Relaxed structures from a DFT study of self-trapped holes (a peroxide at charge +2) in amorphous In-Ga-Zn oxide (In:Ga:Zn = 1:1:2)

They can include metastable forms and reference structures, such as a clean host or a free molecule. Learned potentials proposed many of the starting structures, and made any amorphous part.

A periodic cell (Ga18In18O90Zn36), relaxed in r2SCAN:
162
Lattice="12.9094 0 0 0 12.9094 0 0 0 12.9094" pbc="T T T"
Ga 7.512 2.78 0.045
O 6.003 6.113 0.032
O 12.178 7.313 0.042
O 7.403 8.966 0.035
O 4.332 3.563 0.18
Ga 9.175 8.5 0.287
O 2.752 10.513 0.321
O 6.463 1.307 0.358
O 2.451 7.486 0.362
Ga 3.587 8.911 0.537
O 1.341 4.736 0.638
Zn 3.824 12.043 0.563
O 0.81 0.263 0.796
In 10.93 5.735 0.792
O 5.735 11.636 0.766
O 11.199 3.663 0.894
O 9.16 6.804 0.993
Ga 12.067 8.926 0.995
Zn 7.493 5.908 1.215
O 3.505 0.96 1.287
Zn 12.288 11.972 1.255
O 7.552 3.945 1.444
Zn 6.315 9.865 1.379
O 10.301 9.356 1.477
In 1.073 6.603 1.63
O 8.996 12.711 1.588
In 2.977 4.061 1.76
Zn 5.22 1.724 1.898
O 4.746 8.821 1.95
Zn 7.06 12.475 2.005
Ga 1.828 0.927 2.139
O 0.371 8.496 2.269
O 1.485 2.697 2.624
In 12.347 3.251 2.587
O 12.243 5.697 2.563
O 2.946 5.97 2.764
O 7.427 10.633 2.839
Zn 9.805 0.978 2.878
O 4.601 3.333 2.918
O 11.759 1.092 2.978
Zn 6.48 4.247 3.024
O 6.578 6.223 3.049
O 11.887 11.054 2.996
In 9.539 10.478 3.091
O 6.274 0.805 3.263
In 4.713 7.273 3.35
O 2.039 12.8 3.633
O 8.955 2.302 3.888
Zn 12.862 9.471 3.854
Ga 11.765 12.539 4.143
Zn 7.942 7.107 4.251
O 9.179 8.758 4.277
O 9.858 12.227 4.296
Ga 7.328 1.782 4.441
Zn 2.933 11.235 4.419
O 11.501 3.804 4.452
Zn 6.464 10.163 4.472
In 11.794 6.09 4.63
Zn 2.468 5.636 4.652
O 9.421 5.847 4.675
Ga 4.676 3.108 4.811
O 6.504 3.393 4.78
Zn 9.523 3.874 4.783
O 5.998 8.298 4.776
O 1.476 10.099 4.849
O 4.827 11.28 4.791
Zn 2.354 0.992 5.129
O 3.364 7.372 5.094
O 12.612 8.023 5.224
O 4.277 1.405 5.387
O 0.797 5.162 5.413
O 3.649 4.366 5.528
Ga 5.425 12.873 5.512
O 7.183 0.527 5.782
Zn 1.699 8.28 5.764
O 12.481 12.512 5.786
Zn 8.776 12.306 5.916
O 7.79 10.527 6.032
Ga 8.933 9.028 6.076
In 12.611 3.514 6.216
O 1.481 2.211 6.282
Zn 0.798 11.119 6.403
In 4.802 8.124 6.513
O 8.157 7.436 6.638
O 2.504 12.196 6.635
O 8.976 4.065 6.706
O 11.169 6.032 6.717
Zn 2.323 3.95 6.826
Ga 9.3 5.904 6.75
O 3 9.371 6.998
O 10.415 9.288 7.141
Zn 11.503 0.467 7.221
O 11.186 2.363 7.197
In 11.923 7.863 7.403
O 5.285 12.28 7.361
Ga 3.809 11.04 7.461
O 9.773 12.57 7.546
Zn 1.718 0.833 7.706
O 1.038 7.424 7.729
Zn 6.827 10.921 7.722
O 5.616 6.626 7.777
O 5.369 9.691 7.851
Ga 9.754 3.145 8.072
O 0.563 3.947 8.14
O 0.278 10.36 8.124
Zn 10.227 10.724 8.328
O 2.998 4.889 8.404
Zn 5.177 0.904 8.55
O 0.017 0.732 8.617
Zn 7.392 7.143 8.555
Zn 0.974 5.727 8.743
O 8.961 6.005 8.725
O 5.31 2.839 8.792
In 1.823 9.082 8.806
Ga 4.324 6.067 8.887
O 3.168 0.978 9.028
O 8.28 10.849 8.972
O 8.724 2.085 9.136
Zn 12.527 2.628 9.212
O 3.286 10.888 9.342
In 8.696 0.013 9.446
O 3.517 7.714 9.37
Zn 12.791 11.835 9.384
O 10.788 3.876 9.488
O 11.682 7.021 9.461
In 3.497 3.222 9.621
Zn 6.97 2.633 9.794
Ga 10.41 5.727 9.811
O 6.624 0.613 9.883
In 4.913 9.351 9.918
O 10.93 11.597 9.88
O 6.839 8.185 10.121
Ga 2.888 12.509 10.264
O 4.324 5.347 10.654
O 1.137 5.792 10.736
O 1.272 8.741 10.824
O 6.033 10.796 10.833
In 7.933 9.974 10.871
O 1.166 12.158 10.91
Zn 12.701 7.366 11.061
O 12.567 2.512 11.235
O 2.346 2.725 11.191
In 2.783 7.02 11.289
O 6.812 3.643 11.453
O 8.448 12.205 11.544
O 4.026 0.101 11.63
O 10.38 5.34 11.645
O 9.767 9.288 11.614
Zn 10.98 10.854 11.639
In 10.688 3.275 11.719
Zn 1.06 4.057 11.766
O 4.427 8.453 11.82
In 6.21 12.642 11.771
Zn 6.26 7.661 11.935
Zn 0.117 0.743 11.955
Ga 5.382 4.665 12.048
Zn 1.309 10.386 11.952
O 9.132 2.04 12.347
Zn 3.558 1.873 12.412
O 11.228 12.719 12.576
Ga 9.46 0.244 12.778
O 12.484 10.362 12.853

A periodic cell (Ga18In18O90Zn36), relaxed in r2SCAN:
162
Lattice="12.9094 0 0 0 12.9094 0 0 0 12.9094" pbc="T T T"
O 6.476 1.504 0.045
O 5.871 5.941 0.047
O 12.529 10.292 0.035
O 12.102 7.255 0.079
O 7.346 9.012 0.056
O 2.416 7.475 0.414
Ga 9.08 8.413 0.393
O 2.792 10.546 0.36
Zn 3.846 12.121 0.534
O 1.475 4.618 0.564
Ga 3.553 8.908 0.596
O 5.797 11.803 0.781
O 0.858 0.288 0.92
O 8.099 3.918 1.026
Ga 11.973 8.834 1.015
O 3.596 1.098 1.122
O 10.995 3.224 1.306
In 0.816 6.482 1.334
Zn 12.33 11.939 1.285
In 9.893 5.07 1.38
O 8.836 6.874 1.355
Zn 6.3 10.005 1.355
O 9.013 0.166 1.513
O 10.239 9.367 1.494
In 3.204 4.156 1.639
Zn 6.667 5.079 1.554
Zn 5.394 1.868 1.677
O 4.819 8.819 1.909
Ga 2.016 1.038 2.128
Zn 7.182 12.574 2.078
O 5.192 3.734 2.259
O 0.222 8.315 2.307
Zn 9.968 1.627 2.409
O 12.639 5.374 2.709
O 1.783 2.824 2.773
In 12.576 3.233 2.801
O 7.472 10.686 2.827
O 3.228 5.924 2.857
O 11.902 11.089 3.001
O 11.797 1.167 3.058
O 6.361 1.036 3.153
In 9.559 10.397 3.167
O 6.58 6.041 3.283
In 4.819 7.253 3.274
Zn 8.499 6.908 3.383
O 9.886 5.508 3.608
Zn 0.067 9.567 3.695
O 2.397 0.403 3.794
O 9.052 2.385 3.921
Zn 5.692 4.353 4.01
Ga 11.629 12.594 4.132
O 9.154 8.57 4.214
Ga 7.417 1.831 4.436
Zn 6.418 10.146 4.409
O 9.852 12.055 4.377
Zn 2.995 11.649 4.507
Zn 2.688 5.224 4.592
In 12.019 6.03 4.584
O 1.646 10.238 4.569
O 4.915 11.377 4.673
Zn 2.873 1.988 4.844
O 11.779 3.715 4.758
Zn 9.773 3.901 4.832
O 5.642 8.416 4.774
O 3.992 3.858 5.081
O 0.006 8.069 5.132
O 6.662 3.306 5.317
Zn 1.998 8.489 5.347
O 3.22 6.972 5.517
O 0.976 5.173 5.55
Ga 5.55 12.792 5.607
O 7.293 0.464 5.707
O 12.481 12.488 5.741
O 4.48 1.328 5.851
Ga 8.87 8.866 6.007
O 7.762 10.389 5.981
Zn 8.797 12.182 5.955
Zn 0.805 11.047 6.21
Ga 5.137 2.997 6.325
In 0.068 3.421 6.44
O 11.102 6.44 6.511
O 1.862 2.305 6.568
In 4.814 7.964 6.597
O 2.585 11.907 6.559
O 9.339 4.262 6.74
Zn 1.972 6.097 6.935
O 8.226 7.39 6.884
O 3.001 9.225 6.942
O 10.38 9.402 6.949
In 12.085 8.231 7.088
Zn 11.514 0.39 7.22
Ga 9.451 6.033 7.229
Zn 1.759 0.525 7.351
O 5.375 12.074 7.394
O 11.393 2.33 7.47
Ga 3.868 10.859 7.457
O 9.77 12.553 7.616
Zn 6.858 10.718 7.704
O 5.695 6.502 7.836
O 5.375 9.533 7.906
O 0.262 10.102 7.866
O 3.147 4.991 7.973
O 0.826 7.232 7.996
Ga 9.863 3.16 8.143
O 5.119 2.829 8.178
Zn 10.14 10.661 8.345
O 0.156 0.472 8.493
Zn 5.026 0.775 8.462
O 0.609 3.85 8.486
In 2.712 3.052 8.631
O 8.501 2.121 8.75
Zn 7.343 7.142 8.73
O 3.112 0.782 8.846
In 1.836 8.97 8.774
Ga 4.31 6.029 8.895
O 8.908 5.964 9.041
O 8.251 10.834 8.999
Zn 0.222 5.631 9.134
In 8.475 0.087 9.318
Zn 12.527 2.313 9.297
O 3.525 7.733 9.326
O 3.256 10.764 9.308
Zn 12.851 11.623 9.293
Zn 6.774 2.727 9.429
O 10.707 3.815 9.698
O 6.466 0.743 9.788
O 11.593 6.691 9.754
O 11.13 11.152 9.872
In 4.926 9.319 9.998
Ga 2.844 12.412 10.171
Ga 10.234 5.564 10.265
O 6.812 8.164 10.274
O 4.278 5.551 10.638
O 2.432 2.744 10.659
O 1.249 8.741 10.807
O 6.025 10.842 10.815
O 1.176 5.84 10.855
In 7.922 9.977 10.943
O 1.165 12.027 10.888
O 6.76 3.707 11.105
O 12.582 2.206 11.241
Zn 12.673 7.404 11.186
In 2.802 7.079 11.296
O 8.418 12.228 11.419
O 3.977 0.045 11.525
Zn 1.618 4.114 11.646
O 9.714 9.174 11.704
Zn 11.028 10.673 11.689
In 6.185 12.705 11.717
Ga 5.306 4.621 11.818
O 4.417 8.454 11.883
Zn 0.157 0.517 12.001
Zn 3.557 1.884 12.023
O 9.23 1.953 11.971
In 10.934 3.155 11.955
Zn 1.332 10.319 12.005
O 10.201 5.089 12.071
Zn 6.237 7.589 12.137
Ga 7.669 2.831 12.522
O 11.232 12.572 12.576
Ga 9.478 0.22 12.658
O 4.111 3.576 12.711

A periodic cell (Ga18In18O90Zn36, charge +2), relaxed in r2SCAN:
162
Lattice="12.9094 0 0 0 12.9094 0 0 0 12.9094" pbc="T T T"
O 7.344 8.94 0.048
O 12.105 7.303 0.103
O 12.479 10.378 0.067
O 2.816 10.471 0.337
O 2.429 7.363 0.389
Ga 9.091 8.388 0.415
Ga 3.555 8.814 0.574
Zn 3.917 11.992 0.646
O 1.259 4.518 0.745
O 5.885 11.76 0.804
O 0.925 0.311 0.916
O 8.064 3.917 1.001
Ga 11.982 8.886 1.036
O 3.695 0.974 1.274
O 10.995 3.195 1.295
O 8.789 6.832 1.346
Zn 12.314 12.068 1.32
In 9.896 5.055 1.408
In 0.796 6.519 1.381
Zn 6.328 9.925 1.377
O 9.02 0.195 1.485
Zn 6.663 5.142 1.454
O 10.24 9.32 1.543
In 3.14 4.135 1.588
Zn 5.454 1.778 1.842
O 4.803 8.783 1.906
O 5.133 3.681 2.098
Zn 7.27 12.476 2.124
Ga 2.044 1.006 2.174
O 0.317 8.41 2.273
Zn 10.027 1.605 2.407
In 12.631 3.282 2.726
O 12.485 5.445 2.667
O 1.829 2.8 2.821
O 3.192 5.884 2.805
O 7.515 10.621 2.843
O 11.863 1.129 3.002
O 11.903 11.115 3.006
O 6.458 0.937 3.209
O 6.519 6.02 3.208
In 9.608 10.356 3.225
In 4.76 7.247 3.311
Zn 8.446 6.895 3.391
O 9.823 5.492 3.624
Zn 0.094 9.621 3.69
O 2.364 0.389 3.852
Zn 5.68 4.313 3.864
O 9.142 2.318 3.954
Ga 11.647 12.616 4.157
O 9.169 8.531 4.252
Zn 6.456 10.14 4.429
O 9.868 12.057 4.396
Ga 7.509 1.784 4.464
Zn 2.71 5.219 4.562
In 11.975 6.058 4.571
O 1.632 10.333 4.615
Zn 3.028 11.687 4.582
O 11.808 3.722 4.693
Zn 2.893 2.015 4.791
Zn 9.79 3.888 4.82
O 5.745 8.386 4.75
O 4.925 11.333 4.786
O 4.014 3.841 5.019
O 0.029 8.104 5.116
O 6.698 3.308 5.188
O 3.273 7.075 5.341
Zn 2.031 8.58 5.295
O 0.988 5.209 5.497
Ga 5.586 12.783 5.651
O 7.319 0.478 5.788
O 4.498 1.321 5.799
O 12.499 12.56 5.78
Ga 8.882 8.869 6.035
O 7.775 10.396 6.014
Zn 8.827 12.175 5.984
Ga 5.214 2.973 6.215
Zn 0.808 11.106 6.256
In 0.059 3.469 6.386
O 1.884 2.333 6.548
O 11.155 6.446 6.524
In 4.853 8.017 6.548
O 9.382 4.255 6.732
O 2.587 11.977 6.688
Zn 1.915 6.311 6.781
O 8.303 7.393 6.946
O 3.004 9.241 6.946
O 10.4 9.452 6.945
In 12.094 8.287 7.056
Ga 9.506 6.017 7.238
Zn 11.518 0.443 7.254
Zn 1.689 0.587 7.393
O 11.436 2.387 7.447
Ga 3.888 10.865 7.485
O 5.368 12.119 7.461
O 9.79 12.585 7.643
O 3.208 5.246 7.721
Zn 6.87 10.734 7.738
O 5.752 6.587 7.808
O 5.372 9.564 7.91
O 0.268 10.168 7.912
O 0.816 7.293 7.998
O 5.104 2.847 8.077
Ga 9.884 3.158 8.143
In 2.79 3.35 8.259
O 0.688 3.932 8.439
Zn 10.164 10.687 8.361
Zn 5.086 0.835 8.474
O 0.151 0.569 8.584
Zn 7.415 7.111 8.746
O 8.511 2.14 8.753
Ga 4.346 6.138 8.822
In 1.829 9.012 8.802
O 8.951 5.855 9.049
O 8.274 10.84 9.019
O 3.121 0.752 9.069
Zn 0.254 5.694 9.114
In 8.494 0.096 9.332
Zn 12.573 2.44 9.297
O 3.51 7.762 9.338
Zn 12.854 11.678 9.329
Zn 6.8 2.747 9.429
O 3.277 10.736 9.355
O 10.797 3.719 9.736
O 6.482 0.765 9.829
O 11.601 6.666 9.769
O 2.861 1.996 9.871
O 11.116 11.239 9.896
In 4.956 9.271 10.008
Ga 10.277 5.505 10.285
O 6.837 8.113 10.28
Ga 2.892 12.246 10.368
O 4.153 5.431 10.468
O 1.229 8.703 10.833
O 6.055 10.797 10.814
O 1.163 5.71 10.88
In 7.947 9.923 10.939
O 1.16 12.021 10.945
O 6.645 3.704 11.094
Zn 12.631 7.405 11.208
O 12.878 2.476 11.347
In 2.775 7.003 11.263
O 8.441 12.231 11.434
O 4.039 12.857 11.639
Ga 5.125 4.561 11.731
O 9.738 9.195 11.743
Zn 11.037 10.708 11.688
In 6.256 12.631 11.739
Zn 1.186 4.039 11.828
O 4.414 8.369 11.863
Zn 0.245 0.599 12.018
O 9.168 1.983 11.955
In 10.938 3.106 11.988
O 10.249 5.059 12.086
Zn 6.235 7.519 12.137
Zn 1.286 10.274 12.069
Zn 4.038 1.746 12.309
O 3.677 3.579 12.431
Ga 7.584 2.847 12.508
O 11.298 12.768 12.544
Ga 9.501 0.257 12.642
O 6.228 1.595 12.86
O 5.7 5.861 12.881

A periodic cell (Ga18In18O90Zn36, charge +2), relaxed in HSE06:
162
Lattice="12.9094 0 0 0 12.9094 0 0 0 12.9094" pbc="T T T"
O 7.345 8.935 0.038
O 12.099 7.307 0.099
O 12.474 10.364 0.057
O 2.822 10.475 0.337
O 2.424 7.39 0.394
Ga 9.086 8.397 0.407
Ga 3.561 8.824 0.572
Zn 3.934 11.993 0.634
O 1.321 4.6 0.698
O 5.901 11.763 0.784
O 0.916 0.312 0.925
O 8.04 3.903 0.993
Ga 11.964 8.887 1.031
O 3.696 0.963 1.276
O 11.01 3.232 1.298
O 8.815 6.841 1.333
Zn 12.324 12.041 1.303
In 9.837 5.031 1.379
In 0.781 6.539 1.363
Zn 6.342 9.933 1.363
O 9.023 0.204 1.471
Zn 6.625 5.109 1.471
O 10.227 9.335 1.536
In 3.143 4.161 1.582
Zn 5.451 1.778 1.846
O 4.816 8.785 1.892
O 5.119 3.675 2.116
Zn 7.277 12.476 2.119
Ga 2.043 1.023 2.165
O 0.288 8.407 2.267
Zn 10.018 1.604 2.418
O 12.643 5.431 2.746
O 1.802 2.814 2.753
In 12.615 3.283 2.76
O 3.281 5.875 2.839
O 7.514 10.617 2.844
O 11.847 1.154 3.034
O 11.911 11.12 3
O 6.473 0.945 3.199
O 6.537 6.011 3.216
In 9.595 10.345 3.224
In 4.812 7.253 3.282
Zn 8.496 6.885 3.373
O 9.865 5.475 3.574
Zn 0.116 9.628 3.674
O 2.377 0.417 3.844
Zn 5.655 4.319 3.883
O 9.129 2.328 3.956
Ga 11.644 12.61 4.149
O 9.168 8.536 4.251
Zn 6.445 10.137 4.432
O 9.873 12.031 4.387
Ga 7.502 1.788 4.465
Zn 2.719 5.24 4.581
In 12.031 6.048 4.592
O 1.642 10.336 4.61
Zn 3.026 11.704 4.577
O 11.817 3.727 4.716
Zn 2.911 2.004 4.821
Zn 9.802 3.896 4.809
O 5.694 8.394 4.756
O 4.929 11.354 4.764
O 4.002 3.829 5.049
O 0.038 8.105 5.12
O 6.687 3.304 5.191
Zn 2.031 8.589 5.307
O 3.243 7.067 5.405
O 1 5.188 5.539
Ga 5.589 12.777 5.658
O 7.319 0.471 5.776
O 4.513 1.316 5.823
O 12.483 12.548 5.774
Ga 8.888 8.86 6.034
O 7.775 10.38 6.016
Zn 8.826 12.166 5.971
Ga 5.22 2.97 6.228
Zn 0.811 11.109 6.252
In 0.056 3.46 6.401
O 11.149 6.46 6.502
O 1.872 2.324 6.56
In 4.828 8.017 6.557
O 9.392 4.257 6.732
O 2.586 11.98 6.689
Zn 1.919 6.308 6.814
O 8.306 7.384 6.936
In 12.097 8.291 7.039
O 2.997 9.251 6.961
O 10.397 9.43 6.957
Zn 11.508 0.439 7.25
Ga 9.512 6.017 7.232
Zn 1.681 0.579 7.41
O 11.43 2.384 7.445
Ga 3.876 10.866 7.498
O 5.362 12.107 7.457
O 9.776 12.577 7.642
Zn 6.86 10.713 7.733
O 3.194 5.238 7.776
O 5.724 6.595 7.812
O 5.356 9.556 7.916
O 0.279 10.159 7.904
O 0.796 7.304 8.001
O 5.106 2.845 8.08
Ga 9.877 3.152 8.137
In 2.771 3.345 8.242
O 0.676 3.926 8.441
Zn 10.148 10.681 8.364
Zn 5.078 0.83 8.465
O 0.134 0.563 8.585
Zn 7.405 7.095 8.733
O 8.514 2.13 8.753
Ga 4.336 6.148 8.846
In 1.822 9.007 8.802
O 8.95 5.852 9.038
O 8.26 10.841 9.021
O 3.115 0.753 9.076
Zn 0.247 5.699 9.112
In 8.48 0.091 9.318
Zn 12.556 2.439 9.297
O 3.499 7.772 9.348
Zn 12.86 11.669 9.332
Zn 6.797 2.74 9.419
O 3.276 10.741 9.362
O 10.782 3.709 9.733
O 6.481 0.753 9.815
O 2.841 1.983 9.824
O 11.588 6.645 9.782
O 11.133 11.203 9.884
In 4.952 9.271 10.008
Ga 10.263 5.49 10.278
O 6.831 8.115 10.267
Ga 2.896 12.248 10.375
O 4.172 5.478 10.504
O 1.228 8.708 10.827
O 6.058 10.784 10.818
O 1.171 5.733 10.863
In 7.936 9.908 10.925
O 1.168 12.028 10.948
O 6.641 3.693 11.09
Zn 12.631 7.403 11.201
In 2.768 7.021 11.274
O 12.859 2.491 11.36
O 8.443 12.254 11.414
O 4.053 12.861 11.628
Ga 5.135 4.567 11.736
O 9.719 9.207 11.739
Zn 11.026 10.713 11.682
In 6.264 12.622 11.724
Zn 1.164 4.065 11.815
O 4.41 8.378 11.859
Zn 0.236 0.603 12.03
O 9.181 1.994 11.972
In 10.934 3.115 11.996
O 10.223 5.045 12.075
Zn 6.228 7.521 12.128
Zn 1.288 10.275 12.071
Zn 4.08 1.743 12.333
O 3.719 3.574 12.448
Ga 7.58 2.837 12.495
O 11.289 12.755 12.535
Ga 9.5 0.261 12.633
O 6.237 1.581 12.853
O 5.724 5.858 12.881

A periodic cell (Ga18In18O90Zn36), relaxed in HSE06:
162
Lattice="12.9094 0 0 0 12.9094 0 0 0 12.9094" pbc="T T T"
O 6.453 1.511 0.015
O 5.886 5.941 0.039
O 12.522 10.284 0.03
O 12.102 7.265 0.077
O 7.345 9.004 0.052
O 2.411 7.498 0.42
Ga 9.074 8.418 0.391
O 2.794 10.552 0.365
Zn 3.862 12.124 0.523
O 1.515 4.68 0.561
Ga 3.552 8.92 0.6
O 5.812 11.81 0.766
O 0.852 0.282 0.925
O 8.081 3.913 1.013
Ga 11.96 8.838 1.013
O 3.589 1.095 1.116
O 11.009 3.252 1.305
In 0.799 6.501 1.323
O 8.859 6.874 1.343
Zn 6.309 10.014 1.343
Zn 12.329 11.927 1.279
In 9.857 5.05 1.359
O 9.002 0.185 1.496
O 10.229 9.369 1.496
Zn 6.645 5.065 1.554
Zn 5.391 1.86 1.672
In 3.201 4.178 1.653
O 4.827 8.823 1.899
Ga 2.011 1.049 2.12
Zn 7.188 12.568 2.081
O 5.178 3.725 2.255
O 0.208 8.317 2.297
Zn 9.964 1.622 2.419
O 1.757 2.831 2.715
In 12.571 3.246 2.805
O 12.73 5.377 2.755
O 7.473 10.675 2.83
O 3.302 5.92 2.896
O 11.911 11.087 2.997
O 6.373 1.043 3.142
O 11.787 1.176 3.071
In 4.868 7.262 3.246
In 9.548 10.375 3.172
O 6.592 6.034 3.279
Zn 8.537 6.892 3.371
O 9.915 5.49 3.575
Zn 0.093 9.57 3.681
O 2.411 0.426 3.786
O 9.048 2.384 3.928
Zn 5.675 4.349 4.007
Ga 11.626 12.586 4.12
O 9.151 8.565 4.219
Ga 7.414 1.83 4.434
Zn 6.409 10.14 4.416
O 9.855 12.027 4.363
Zn 2.996 11.662 4.504
Zn 2.707 5.245 4.623
In 12.056 6.016 4.598
O 1.656 10.24 4.57
O 4.92 11.39 4.664
O 11.799 3.716 4.764
Zn 9.789 3.901 4.823
O 5.606 8.413 4.78
Zn 2.891 1.972 4.879
O 3.988 3.844 5.097
O 0.014 8.063 5.131
O 6.655 3.301 5.308
Zn 1.997 8.495 5.363
O 0.984 5.157 5.579
O 3.195 6.968 5.583
Ga 5.556 12.784 5.616
O 7.296 0.454 5.692
O 12.465 12.479 5.73
O 4.5 1.323 5.872
Zn 8.799 12.171 5.942
Ga 8.877 8.854 6.011
O 7.765 10.373 5.984
Zn 0.809 11.057 6.205
Ga 5.147 2.996 6.329
In 0.073 3.413 6.448
O 11.099 6.451 6.492
O 1.859 2.303 6.587
In 4.797 7.966 6.605
O 2.586 11.915 6.562
O 9.35 4.264 6.739
O 8.233 7.38 6.881
Zn 1.963 6.09 6.969
O 3 9.236 6.955
O 10.379 9.381 6.961
In 12.09 8.233 7.067
Zn 11.505 0.388 7.21
Ga 9.459 6.031 7.227
Zn 1.755 0.523 7.372
O 5.371 12.064 7.393
O 11.39 2.33 7.459
Ga 3.859 10.863 7.466
O 9.758 12.544 7.617
Zn 6.851 10.7 7.7
O 5.671 6.513 7.846
O 5.364 9.527 7.91
O 0.275 10.09 7.851
O 3.136 4.985 8.017
O 0.806 7.24 8.005
Ga 9.859 3.151 8.135
O 5.125 2.832 8.173
Zn 10.126 10.655 8.35
Zn 5.018 0.78 8.447
O 0.14 0.457 8.486
O 0.6 3.842 8.489
In 2.696 3.051 8.641
O 8.503 2.11 8.746
Zn 7.338 7.127 8.726
In 1.831 8.966 8.77
O 3.108 0.788 8.857
Ga 4.296 6.04 8.913
O 8.913 5.963 9.036
O 8.239 10.836 9.003
Zn 0.222 5.627 9.15
In 8.458 0.082 9.303
Zn 12.509 2.305 9.295
O 3.519 7.748 9.332
O 3.261 10.77 9.312
Zn 12.858 11.611 9.292
Zn 6.774 2.723 9.423
O 10.69 3.804 9.69
O 6.463 0.734 9.775
O 11.589 6.664 9.777
O 11.153 11.1 9.862
In 4.927 9.326 9.996
Ga 2.85 12.413 10.177
Ga 10.226 5.544 10.263
O 6.806 8.171 10.265
O 2.439 2.756 10.663
O 4.276 5.588 10.66
O 1.204 5.868 10.848
O 1.252 8.753 10.799
O 6.028 10.835 10.825
In 7.912 9.972 10.936
O 1.174 12.027 10.885
O 6.74 3.706 11.102
O 12.527 2.163 11.229
Zn 12.678 7.407 11.182
In 2.799 7.121 11.302
O 8.418 12.245 11.398
O 3.987 0.049 11.518
Zn 1.72 4.175 11.653
O 9.693 9.187 11.707
Zn 11.017 10.675 11.686
In 6.189 12.705 11.703
Ga 5.298 4.631 11.82
O 4.411 8.474 11.881
Zn 0.141 0.504 12.009
Zn 3.565 1.889 12.032
O 9.227 1.963 11.985
In 10.93 3.149 11.958
Zn 1.33 10.326 12.011
O 10.192 5.067 12.064
Zn 6.226 7.595 12.127
Ga 7.656 2.828 12.509
Ga 9.469 0.226 12.648
O 11.211 12.556 12.578
O 4.084 3.605 12.708

A periodic cell (Ga18In18O90Zn36, charge +1, net moment 1 μB), relaxed in HSE06:
162
Lattice="12.9094 0 0 0 12.9094 0 0 0 12.9094" pbc="T T T"
O 6.454 1.509 0.022
O 5.875 5.936 0.039
O 12.518 10.295 0.01
O 12.094 7.266 0.077
O 7.346 9.004 0.057
O 2.785 10.558 0.324
O 2.393 7.51 0.405
Ga 9.079 8.43 0.397
Zn 3.855 12.124 0.522
O 1.501 4.671 0.573
Ga 3.544 8.924 0.589
O 5.802 11.81 0.769
O 0.852 0.282 0.906
O 8.085 3.919 1.016
Ga 11.964 8.846 1.003
O 3.583 1.095 1.111
In 0.795 6.5 1.324
Zn 6.304 10.013 1.345
Zn 12.333 11.926 1.276
O 10.998 3.252 1.354
In 9.852 5.065 1.383
O 8.866 6.888 1.354
O 9.005 0.173 1.516
O 10.238 9.389 1.495
In 3.203 4.181 1.648
Zn 6.641 5.064 1.55
Zn 5.386 1.858 1.672
O 4.809 8.837 1.897
Ga 2.006 1.043 2.111
Zn 7.179 12.568 2.087
O 5.176 3.724 2.25
O 0.211 8.322 2.287
Zn 9.966 1.604 2.447
O 1.771 2.825 2.74
In 12.583 3.245 2.83
O 12.714 5.374 2.757
O 7.473 10.676 2.833
O 3.295 5.93 2.875
O 11.937 11.1 3.004
O 6.363 1.041 3.148
O 11.8 1.177 3.094
In 4.864 7.267 3.235
In 9.544 10.373 3.177
O 6.588 6.034 3.275
Zn 8.521 6.895 3.38
O 9.908 5.491 3.593
Zn 0.091 9.563 3.676
O 2.395 0.416 3.78
O 9.048 2.365 3.951
Zn 5.679 4.351 4.002
Ga 11.644 12.581 4.13
O 9.157 8.561 4.224
Ga 7.403 1.829 4.439
Zn 6.408 10.134 4.414
O 9.881 12.009 4.388
Zn 3.001 11.652 4.477
Zn 2.709 5.253 4.6
In 12.051 6.023 4.597
O 1.653 10.239 4.567
O 4.917 11.381 4.664
Zn 2.896 2.007 4.813
O 11.799 3.7 4.789
Zn 9.788 3.895 4.816
O 5.618 8.405 4.772
O 3.981 3.842 5.078
O 0.01 8.067 5.128
O 6.645 3.3 5.314
Zn 2.004 8.49 5.348
O 0.989 5.169 5.561
O 3.207 6.97 5.563
Ga 5.539 12.786 5.608
O 7.28 0.451 5.694
O 12.476 12.497 5.771
O 4.47 1.319 5.862
Zn 8.764 12.151 5.924
Ga 8.877 8.835 6.016
O 7.763 10.354 5.99
Zn 0.824 11.043 6.199
Ga 5.129 2.99 6.321
In 0.096 3.43 6.443
O 11.113 6.433 6.5
O 1.87 2.324 6.574
In 4.811 7.956 6.595
O 2.593 11.891 6.551
O 9.409 4.224 6.751
Zn 1.977 6.096 6.949
O 8.258 7.354 6.894
O 3 9.226 6.946
O 10.38 9.374 6.97
In 12.084 8.224 7.059
Zn 11.42 0.373 7.152
Ga 9.48 6.002 7.243
Zn 1.863 0.551 7.289
O 5.367 12.065 7.389
O 11.453 2.249 7.539
Ga 3.874 10.845 7.458
O 9.73 12.533 7.606
Zn 6.846 10.699 7.699
O 5.685 6.514 7.846
O 5.361 9.523 7.905
O 0.279 10.108 7.86
O 3.149 4.996 7.999
O 0.815 7.257 7.981
O 5.11 2.824 8.169
Ga 9.859 3.117 8.152
Zn 5.022 0.776 8.446
Zn 10.093 10.638 8.352
O 0.192 0.487 8.503
O 0.61 3.901 8.46
In 2.716 3.073 8.645
Zn 7.356 7.107 8.737
O 3.096 0.789 8.843
O 8.504 2.091 8.762
In 1.851 8.96 8.76
Ga 4.31 6.042 8.909
O 8.922 5.914 9.045
O 8.225 10.835 9.012
Zn 0.245 5.686 9.138
In 8.448 0.068 9.327
O 3.526 7.745 9.334
O 3.261 10.764 9.303
Zn 12.844 11.499 9.281
Zn 12.443 2.562 9.402
Zn 6.767 2.716 9.432
O 10.727 3.788 9.673
O 6.454 0.733 9.782
O 11.585 6.668 9.778
O 11.109 11.169 9.854
In 4.936 9.316 9.995
Ga 2.861 12.404 10.157
Ga 10.244 5.527 10.276
O 6.814 8.164 10.266
O 2.415 2.759 10.65
O 4.269 5.574 10.65
O 1.204 5.873 10.849
O 1.235 8.765 10.776
O 6.019 10.837 10.826
O 1.131 12.057 10.787
In 7.901 9.969 10.949
O 6.737 3.702 11.105
Zn 12.674 7.409 11.189
O 12.539 2.207 11.282
In 2.806 7.115 11.299
O 8.409 12.241 11.413
O 3.966 0.05 11.51
Zn 1.722 4.18 11.663
O 9.694 9.201 11.709
Zn 10.995 10.698 11.685
In 6.178 12.704 11.711
Ga 5.292 4.628 11.817
O 4.414 8.468 11.879
Zn 0.122 0.51 12.002
Zn 3.545 1.89 12.026
O 9.227 1.962 12.001
Zn 1.319 10.317 11.992
In 10.933 3.133 12.071
O 10.204 5.051 12.073
Zn 6.23 7.59 12.133
Ga 7.653 2.831 12.517
O 11.207 12.572 12.58
Ga 9.456 0.224 12.664
O 4.064 3.607 12.696
